AgAs3O6 (P2/m)

AgAs3O6 was built from CuBi3O6 (P-1; itself a constructed crystal) by replacing Cu by Ag, then replacing Bi by As.

Structure relaxed by PBEsol in our DFT code. Relaxed separately: the hybrid HSE06 (our DFT code) and MS-B86bl (VASP).

Computing times, on virtual CPUs of a shared AMD EPYC server
Method | k-points | One run
PBEsol (our DFT code) | 8×6×5 | 68 s on 1 CPU
MS-B86bl (VASP) | 8×6×5 | not given
HSE06 (our DFT code) | 8×6×5 | 2.1 min on 4 CPUs
One run is the wall time to compute the 10-atom cell from scratch, at fixed geometry with those k-points, plus any analysis of its bands, orbitals and charges, which differs between methods.

A machine-learned potential finds that this structure, once disturbed, distorts and gains at least 194 meV per atom. HSE06 tends to make a metal's bands too wide and its moments too large, so a GGA is often nearer to measurement. MS-B86bl is a meta-GGA “made simple”, meant for molecules on metals. The density of states is a broadened average over interpolated bands, and can be 20% or more from the value at the Fermi level itself.

Formation energy (eV/atom): PBEsol gives −0.650, HSE06 gives −0.435
Volume per atom (Å³): PBEsol gives 13.19, HSE06 gives 13.45, MS-B86bl gives 14.06
Density of states at E_F (states/eV per atom): PBEsol gives 0.32, HSE06 gives 0.05, MS-B86bl gives 0.25
Highest phonon at Γ (cm⁻¹): PBEsol gives 596, HSE06 gives 652

It has no band gap in PBEsol, and the states at the Fermi level are mainly O p. It has none in HSE06 either. r2SCAN in our DFT code has no result, as its relaxation didn't settle in 14 steps. The machine-learned potential MACE-MPA-0 has no result, as it relaxes the crystal to another structure.

At 0 K, PBEsol finds it unstable, with imaginary vibration at the zone centre (down to 193i cm⁻¹).

The crystal is monoclinic, P2/m (No. 10), with a = 3.995 Å, b = 5.154 Å, c = 6.503 Å, β = 99.8°. Its sites are O 4o (0.025, 0.255, 0.270), 2j (1/2, 0.269, 0); Ag 1c (0, 0, 1/2); As 1a (0, 0, 0), 2n (0.654, 1/2, 0.237).